Relaxed structures from a DFT study of cyclo[CH(SiCl3)CHCHCHCH] adsorbed on Si-terminated TaSi2(10-12)

They can include metastable forms and reference structures, such as a clean host or a free molecule. Learned potentials proposed many of the starting structures, and made any amorphous part.

A slab (C5Cl3H5Si61Ta27), relaxed in rev-vdW-DF2 with the first 45 atoms held:
101
Lattice="14.3049 0 0 -4.6427 10.6756 0 0 0 25" pbc="T T F"
Si 10.787 1.638 6
Si 6.519 2.264 6.038
Si -0.298 5.197 6
Si 9.74 5.822 6.038
Si 2.923 8.755 6
Si -1.344 9.381 6.038
Si 13.721 0.529 6.488
Si 2.636 4.087 6.488
Si 5.857 7.646 6.488
Ta 8.317 0.564 6.88
Si 4.068 1.101 6.86
Ta 11.538 4.123 6.88
Si 7.289 4.66 6.86
Ta 0.454 7.681 6.88
Si 10.509 8.218 6.86
Ta 0.257 3.004 7.31
Ta 3.478 6.563 7.31
Ta 6.698 10.121 7.31
Ta 1.67 0.107 7.74
Ta 4.891 3.665 7.74
Ta 8.112 7.224 7.74
Si 9.069 3.049 7.759
Si -2.015 6.607 7.759
Si 1.205 10.166 7.759
Si 12.182 1.921 8.132
Si 1.098 5.48 8.132
Si 4.319 9.038 8.132
Si 6.761 2.045 8.581
Si 2.493 2.671 8.62
Si 9.981 5.604 8.581
Si 5.714 6.229 8.62
Si -1.103 9.162 8.581
Si 8.935 9.788 8.62
Si 9.695 0.936 9.069
Si -1.389 4.494 9.069
Si 1.831 8.053 9.069
Si 0.042 1.508 9.442
Si 3.263 5.067 9.442
Si 6.483 8.625 9.442
Ta 4.291 0.971 9.461
Ta 7.512 4.53 9.461
Ta 10.733 8.088 9.461
Ta 10.536 3.411 9.891
Ta -0.548 6.97 9.891
Ta 2.672 10.528 9.891
Ta 11.947 0.507 10.3
Si 5.04 3.455 10.31
Ta 0.864 4.081 10.306
Si 8.266 6.997 10.318
Ta 4.08 7.63 10.307
Si -2.821 10.541 10.311
Si 8.177 2.326 10.693
Si 11.399 5.879 10.698
Si 0.315 9.46 10.682
Si 2.715 2.453 11.221
Si 12.786 3.081 11.186
Si 1.704 6.695 11.194
Si 9.144 9.562 11.246
Si 4.911 10.19 11.169
Si 5.917 6.021 11.266
Si 5.665 1.385 11.672
Si 8.862 4.916 11.706
Si -2.204 8.469 11.776
Ta 0.284 1.388 12.017
Ta 3.498 4.966 12.024
Ta 6.725 8.52 12.025
Si 10.401 1.902 12.195
Si -0.697 5.511 12.22
Si 2.522 9.042 12.222
Ta 3.324 0.247 12.366
Ta 6.537 3.794 12.381
Ta 9.761 7.341 12.404
Ta 7.917 0.917 12.838
Ta 11.115 4.429 12.804
Ta 0.073 8.097 12.846
Si 12.227 0.213 12.946
Si 1.186 3.682 12.922
Si 4.329 7.383 12.953
Si 4.144 2.663 13.229
Si 7.386 6.227 13.239
Si -3.745 9.788 13.249
Si 12.669 2.544 13.574
Si 8.85 3.302 13.603
Si 1.518 5.939 13.578
Si 4.906 9.765 13.571
Si 1.002 10.541 13.567
Si -2.29 6.716 13.695
H -0.631 4.832 15.102
C 0.796 7.785 15.294
C -0.552 8.097 15.313
C 1.023 6.292 15.405
C -1.421 6.878 15.444
H 1.606 8.501 15.439
H -0.951 9.102 15.443
C -0.402 5.726 15.716
H 1.8 6.017 16.138
H -2.194 6.987 16.224
Si -0.519 5.082 17.462
Cl 0.808 3.53 17.685
Cl 11.886 4.396 17.817
Cl -0.069 6.555 18.819

A slab (C5Cl3H5Si61Ta27), relaxed in rev-vdW-DF2 with the first 45 atoms held:
101
Lattice="14.3049 0 0 -4.6427 10.6756 0 0 0 25" pbc="T T F"
Si 10.787 1.638 6
Si 6.519 2.264 6.038
Si -0.298 5.197 6
Si 9.74 5.822 6.038
Si 2.923 8.755 6
Si -1.344 9.381 6.038
Si 13.721 0.529 6.488
Si 2.636 4.087 6.488
Si 5.857 7.646 6.488
Ta 8.317 0.564 6.88
Si 4.068 1.101 6.86
Ta 11.538 4.123 6.88
Si 7.289 4.66 6.86
Ta 0.454 7.681 6.88
Si 10.509 8.218 6.86
Ta 0.257 3.004 7.31
Ta 3.478 6.563 7.31
Ta 6.698 10.121 7.31
Ta 1.67 0.107 7.74
Ta 4.891 3.665 7.74
Ta 8.112 7.224 7.74
Si 9.069 3.049 7.759
Si -2.015 6.607 7.759
Si 1.205 10.166 7.759
Si 12.182 1.921 8.132
Si 1.098 5.48 8.132
Si 4.319 9.038 8.132
Si 6.761 2.045 8.581
Si 2.493 2.671 8.62
Si 9.981 5.604 8.581
Si 5.714 6.229 8.62
Si -1.103 9.162 8.581
Si 8.935 9.788 8.62
Si 9.695 0.936 9.069
Si -1.389 4.494 9.069
Si 1.831 8.053 9.069
Si 0.042 1.508 9.442
Si 3.263 5.067 9.442
Si 6.483 8.625 9.442
Ta 4.291 0.971 9.461
Ta 7.512 4.53 9.461
Ta 10.733 8.088 9.461
Ta 10.536 3.411 9.891
Ta -0.548 6.97 9.891
Ta 2.672 10.528 9.891
Ta 11.947 0.514 10.296
Si 5.056 3.454 10.308
Ta 0.874 4.07 10.3
Si 8.269 7 10.305
Ta 4.088 7.621 10.285
Si -2.808 10.562 10.322
Si 8.186 2.322 10.68
Si 11.399 5.884 10.691
Si 0.305 9.446 10.69
Si 12.775 3.088 11.172
Si 5.934 6.026 11.246
Si 1.685 6.641 11.161
Si 9.13 9.561 11.218
Si 4.922 10.189 11.166
Si 2.682 2.442 11.336
Si 8.883 4.925 11.711
Si -2.23 8.476 11.725
Si 5.609 1.361 11.834
Ta 0.261 1.405 12.02
Ta 3.511 5.013 11.987
Ta 6.731 8.52 12.024
Si 10.414 1.921 12.199
Si -0.696 5.472 12.201
Si 2.57 9.025 12.203
Ta 3.289 0.184 12.445
Ta 6.581 3.796 12.355
Ta 9.764 7.339 12.374
Ta 7.95 0.928 12.797
Ta 11.138 4.477 12.839
Ta 0.049 8.012 12.794
Si 12.207 0.264 12.937
Si 1.1 3.842 12.938
Si 4.349 7.392 12.931
Si 4.222 2.872 13.239
Si 7.369 6.221 13.241
Si -3.825 9.769 13.222
Si 12.732 2.622 13.576
Si 8.884 3.301 13.606
Si 1.701 6.218 13.571
Si -2.202 6.86 13.618
Si 4.918 9.77 13.573
Si 1.038 10.351 13.647
H 1.849 1.282 14.927
C 2.929 1.163 14.979
C 3.872 2.331 15.053
C -1.059 10.657 15.203
H 6.077 2.183 15.295
H -1.534 9.686 15.334
C 5.06 0.215 15.414
H 3.452 3.199 15.588
C 5.15 1.733 15.706
H 0.875 10.24 16.175
Si 5.232 2.124 17.535
Cl 5.349 4.161 17.773
Cl 6.907 1.253 18.34
Cl 3.578 1.435 18.535

A slab (C5Cl3H5Si61Ta27), relaxed in rev-vdW-DF2 with the first 45 atoms held:
101
Lattice="14.3049 0 0 -4.6427 10.6756 0 0 0 25" pbc="T T F"
Si 10.787 1.638 6
Si 6.519 2.264 6.038
Si -0.298 5.197 6
Si 9.74 5.822 6.038
Si 2.923 8.755 6
Si -1.344 9.381 6.038
Si 13.721 0.529 6.488
Si 2.636 4.087 6.488
Si 5.857 7.646 6.488
Ta 8.317 0.564 6.88
Si 4.068 1.101 6.86
Ta 11.538 4.123 6.88
Si 7.289 4.66 6.86
Ta 0.454 7.681 6.88
Si 10.509 8.218 6.86
Ta 0.257 3.004 7.31
Ta 3.478 6.563 7.31
Ta 6.698 10.121 7.31
Ta 1.67 0.107 7.74
Ta 4.891 3.665 7.74
Ta 8.112 7.224 7.74
Si 9.069 3.049 7.759
Si -2.015 6.607 7.759
Si 1.205 10.166 7.759
Si 12.182 1.921 8.132
Si 1.098 5.48 8.132
Si 4.319 9.038 8.132
Si 6.761 2.045 8.581
Si 2.493 2.671 8.62
Si 9.981 5.604 8.581
Si 5.714 6.229 8.62
Si -1.103 9.162 8.581
Si 8.935 9.788 8.62
Si 9.695 0.936 9.069
Si -1.389 4.494 9.069
Si 1.831 8.053 9.069
Si 0.042 1.508 9.442
Si 3.263 5.067 9.442
Si 6.483 8.625 9.442
Ta 4.291 0.971 9.461
Ta 7.512 4.53 9.461
Ta 10.733 8.088 9.461
Ta 10.536 3.411 9.891
Ta -0.548 6.97 9.891
Ta 2.672 10.528 9.891
Ta 11.952 0.516 10.299
Si 5.049 3.444 10.308
Ta 0.867 4.066 10.29
Si 8.254 6.993 10.295
Ta 4.083 7.631 10.297
Si -2.8 10.582 10.308
Si 8.179 2.326 10.694
Si 11.406 5.878 10.682
Si 0.322 9.443 10.688
Si 12.771 3.083 11.168
Si 1.697 6.633 11.169
Si 4.917 10.198 11.169
Si 2.715 2.47 11.254
Si 5.914 6.016 11.253
Si 9.118 9.579 11.282
Si 5.658 1.369 11.716
Si 8.858 4.908 11.709
Si -2.233 8.489 11.832
Ta 0.292 1.445 11.994
Ta 3.512 4.966 12.024
Ta 6.73 8.525 12.023
Si 10.395 1.916 12.213
Si -0.672 5.492 12.227
Si 2.55 9.039 12.197
Ta 9.749 7.313 12.32
Ta 3.346 0.239 12.37
Ta 6.541 3.789 12.382
Ta 7.921 0.914 12.837
Ta 11.127 4.457 12.798
Ta 0.085 8.044 12.806
Si 12.208 0.274 12.94
Si 1.117 3.833 12.935
Si 4.344 7.383 12.941
Si 4.151 2.669 13.246
Si 7.361 6.23 13.227
Si -3.725 9.928 13.246
Si 12.772 2.656 13.576
Si 8.874 3.317 13.621
Si 1.688 6.2 13.573
Si 4.894 9.749 13.573
Si 1.023 10.424 13.604
Si -2.261 6.806 13.659
H 9.528 7.471 14.724
C -3.942 9.515 15.159
C -2.678 7.46 15.505
C 10.176 8.009 15.465
H 9.548 10.163 15.522
C -2.594 9.797 15.741
H 2.426 0.131 15.911
C -1.895 8.654 15.919
H -2.539 6.57 16.139
H -0.865 8.594 16.273
Cl 7.303 8.492 16.757
Si 9.178 7.689 17.031
Cl 9.005 5.659 17.272
Cl 9.999 8.5 18.722

A slab (C5Cl3H5Si61Ta27), relaxed in rev-vdW-DF2 with the first 45 atoms held:
101
Lattice="14.3049 0 0 -4.6427 10.6756 0 0 0 25" pbc="T T F"
Si 10.787 1.638 6
Si 6.519 2.264 6.038
Si -0.298 5.197 6
Si 9.74 5.822 6.038
Si 2.923 8.755 6
Si -1.344 9.381 6.038
Si 13.721 0.529 6.488
Si 2.636 4.087 6.488
Si 5.857 7.646 6.488
Ta 8.317 0.564 6.88
Si 4.068 1.101 6.86
Ta 11.538 4.123 6.88
Si 7.289 4.66 6.86
Ta 0.454 7.681 6.88
Si 10.509 8.218 6.86
Ta 0.257 3.004 7.31
Ta 3.478 6.563 7.31
Ta 6.698 10.121 7.31
Ta 1.67 0.107 7.74
Ta 4.891 3.665 7.74
Ta 8.112 7.224 7.74
Si 9.069 3.049 7.759
Si -2.015 6.607 7.759
Si 1.205 10.166 7.759
Si 12.182 1.921 8.132
Si 1.098 5.48 8.132
Si 4.319 9.038 8.132
Si 6.761 2.045 8.581
Si 2.493 2.671 8.62
Si 9.981 5.604 8.581
Si 5.714 6.229 8.62
Si -1.103 9.162 8.581
Si 8.935 9.788 8.62
Si 9.695 0.936 9.069
Si -1.389 4.494 9.069
Si 1.831 8.053 9.069
Si 0.042 1.508 9.442
Si 3.263 5.067 9.442
Si 6.483 8.625 9.442
Ta 4.291 0.971 9.461
Ta 7.512 4.53 9.461
Ta 10.733 8.088 9.461
Ta 10.536 3.411 9.891
Ta -0.548 6.97 9.891
Ta 2.672 10.528 9.891
Ta 11.947 0.513 10.297
Si 5.064 3.464 10.309
Ta 0.868 4.075 10.299
Si 8.27 7.002 10.308
Ta 4.088 7.624 10.29
Si -2.831 10.551 10.295
Si 8.185 2.326 10.688
Si 11.4 5.884 10.694
Si 0.323 9.437 10.682
Si 12.78 3.081 11.169
Si 1.687 6.641 11.168
Si 4.918 10.192 11.169
Si 2.676 2.462 11.282
Si 5.935 6.027 11.254
Si 9.134 9.575 11.254
Si 8.879 4.928 11.716
Si -2.225 8.466 11.708
Si 5.631 1.372 11.831
Ta 0.289 1.407 12.022
Ta 3.513 5.003 11.995
Ta 6.733 8.524 12.024
Si 10.413 1.922 12.197
Si -0.689 5.475 12.212
Si 2.549 9.051 12.227
Ta 3.308 0.196 12.319
Ta 6.566 3.797 12.37
Ta 9.762 7.347 12.382
Ta 7.949 0.927 12.806
Ta 11.143 4.473 12.837
Ta 0.043 8.016 12.799
Si 12.206 0.266 12.941
Si 1.124 3.832 12.94
Si 4.338 7.39 12.936
Si 4.137 2.809 13.247
Si 7.372 6.227 13.247
Si -3.722 9.788 13.227
Si 12.758 2.632 13.574
Si 8.887 3.307 13.605
Si 1.688 6.214 13.576
Si -2.21 6.875 13.621
Si 4.906 9.756 13.573
Si 0.962 10.366 13.66
H 3.095 0.346 14.73
C 3.919 2.395 15.162
C 5.195 0.348 15.506
C 3.741 0.888 15.47
H 3.1 3.038 15.522
C 5.266 2.685 15.742
C 5.972 1.547 15.918
H 5.637 3.697 15.912
H 0.699 10.134 16.141
H 7.004 1.494 16.269
Cl 0.869 1.349 16.77
Si 2.752 0.562 17.04
Cl -2.046 9.207 17.285
Cl 3.573 1.382 18.726
